Relaxed surfaces of V2O5 (Pnma)

Miller indices refer to the conventional cell with roughly a = 8.2 Å, b = 6.4 Å, c = 7.2 Å. A slab's termination, or an adsorbate's site, needn't be the most stable one. Unless it was free, the lattice is the bulk crystal's, which may come from another functional.

A (101) slab (40 O and 16 V atoms), relaxed in r2SCAN with the first 16 atoms held:
56
Lattice="6.455 0 0 0 10.9406 0 0 0 25.7477" pbc="T T F"
O 1.614 1.92 11.217
V 4.841 10.241 11.442
O 4.841 8.537 11.603
O 4.841 3.289 11.839
O 3.43 10.886 12.166
O 6.252 10.886 12.166
V 1.614 10.525 12.379
O 4.841 5.776 12.741
O 1.614 9.08 13.006
V 4.841 4.332 13.369
O 0.202 3.97 13.582
O 3.025 3.97 13.582
O 1.614 0.626 13.908
O 1.614 6.319 14.144
V 1.614 4.615 14.306
O 4.841 1.996 14.531
O 4.841 0.691 7.288
O 0.118 9.745 8.037
O 3.11 9.745 8.037
V 4.841 10.327 8.145
O 1.614 6.532 8.544
O 1.614 1.086 8.651
V 1.614 10.363 8.762
O 4.841 7.789 9.02
O 3.436 2.799 9.408
O 6.246 2.799 9.408
V 1.614 2.687 9.844
O 4.841 10.872 9.818
O 4.841 5.157 9.854
V 4.841 3.5 10.111
V 1.614 6.178 10.084
O 1.614 4.406 10.302
V 4.841 7.034 10.408
O 1.614 10.059 10.423
O 0.148 6.796 10.825
O 3.08 6.796 10.825
O 3.375 8.06 14.923
O 6.307 8.06 14.923
O 4.841 4.797 15.325
V 1.614 7.822 15.34
O 4.841 10.451 15.446
V 1.614 0.415 15.637
V 4.841 8.679 15.664
V 4.841 1.229 15.903
O 1.614 3.985 15.929
O 1.614 9.699 15.894
O 0.209 1.116 16.34
O 3.019 1.116 16.34
O 1.614 7.067 16.728
V 4.841 4.493 16.986
O 4.841 2.829 17.097
O 4.841 8.324 17.204
V 1.614 4.529 17.603
O 3.345 5.111 17.711
O 6.337 5.111 17.711
O 1.614 3.225 18.46

A (201) slab (60 O and 24 V atoms), relaxed in r2SCAN with the first 30 atoms held:
84
Lattice="6.455 0 0 0 17.0011 0 0 0 25.9349" pbc="T T F"
O 4.841 6.809 11.01
O 1.614 12.312 11.411
O 1.614 9.436 11.626
O 4.841 13.809 11.56
O 4.841 16.454 11.615
V 1.614 5.611 12.546
V 4.841 9.904 12.465
O 4.841 4.654 12.631
V 4.841 6.589 12.569
V 4.841 15.287 12.674
O 1.614 0.418 12.77
O 3.43 10.748 12.943
O 6.252 10.748 12.943
O 3.43 2.279 12.96
O 6.252 2.279 12.96
O 0.202 6.481 12.975
O 3.025 6.481 12.975
O 0.202 15.013 12.992
O 3.025 15.013 12.992
O 4.841 8.342 13.165
O 1.614 4.106 13.304
V 1.614 10.473 13.261
V 1.614 2.171 13.366
V 4.841 3.149 13.389
V 1.614 15.857 13.47
O 1.614 9.307 14.319
O 4.841 16.325 14.309
O 1.614 11.952 14.375
O 4.841 13.449 14.524
O 1.614 1.951 14.925
O 4.841 3.088 6.943
O 4.841 16.909 7.165
O 1.614 15.385 7.41
O 4.841 9.944 8.077
V 4.841 3.265 8.498
V 4.841 16.895 8.721
O 0.059 3.969 8.917
O 3.169 3.969 8.917
V 1.614 15.916 8.895
O 4.841 14.925 9.082
O 4.841 1.718 9.183
O 0.15 16.813 9.228
O 3.077 16.813 9.228
V 4.841 8.987 9.308
O 1.614 10.687 9.286
O 0.099 8.364 9.439
O 3.128 8.364 9.439
O 3.401 12.611 9.385
O 6.282 12.611 9.385
V 1.614 3.914 9.743
V 4.841 13.464 9.846
V 1.614 9.188 9.931
V 1.614 12.723 9.896
O 1.614 14.476 9.99
O 1.614 2.68 10.745
O 4.841 10.024 10.734
O 1.614 5.356 10.844
O 4.841 3.404 15.091
O 4.841 6.08 15.19
O 1.614 15.737 15.201
O 4.841 11.285 15.945
V 4.841 13.038 16.039
V 4.841 16.573 16.004
V 1.614 12.297 16.089
V 4.841 4.846 16.192
O 3.327 0.396 16.496
O 6.356 0.396 16.496
O 0.173 13.15 16.549
O 3.054 13.15 16.549
O 4.841 15.074 16.649
V 1.614 16.774 16.627
O 3.378 8.948 16.707
O 6.305 8.948 16.707
O 1.614 7.042 16.752
O 1.614 10.836 16.853
O 3.286 4.791 17.018
O 6.396 4.791 17.018
V 4.841 9.845 17.04
V 1.614 8.866 17.214
V 1.614 5.495 17.437
O 1.614 15.817 17.858
O 4.841 10.376 18.525
O 1.614 8.852 18.77
O 1.614 5.672 18.992
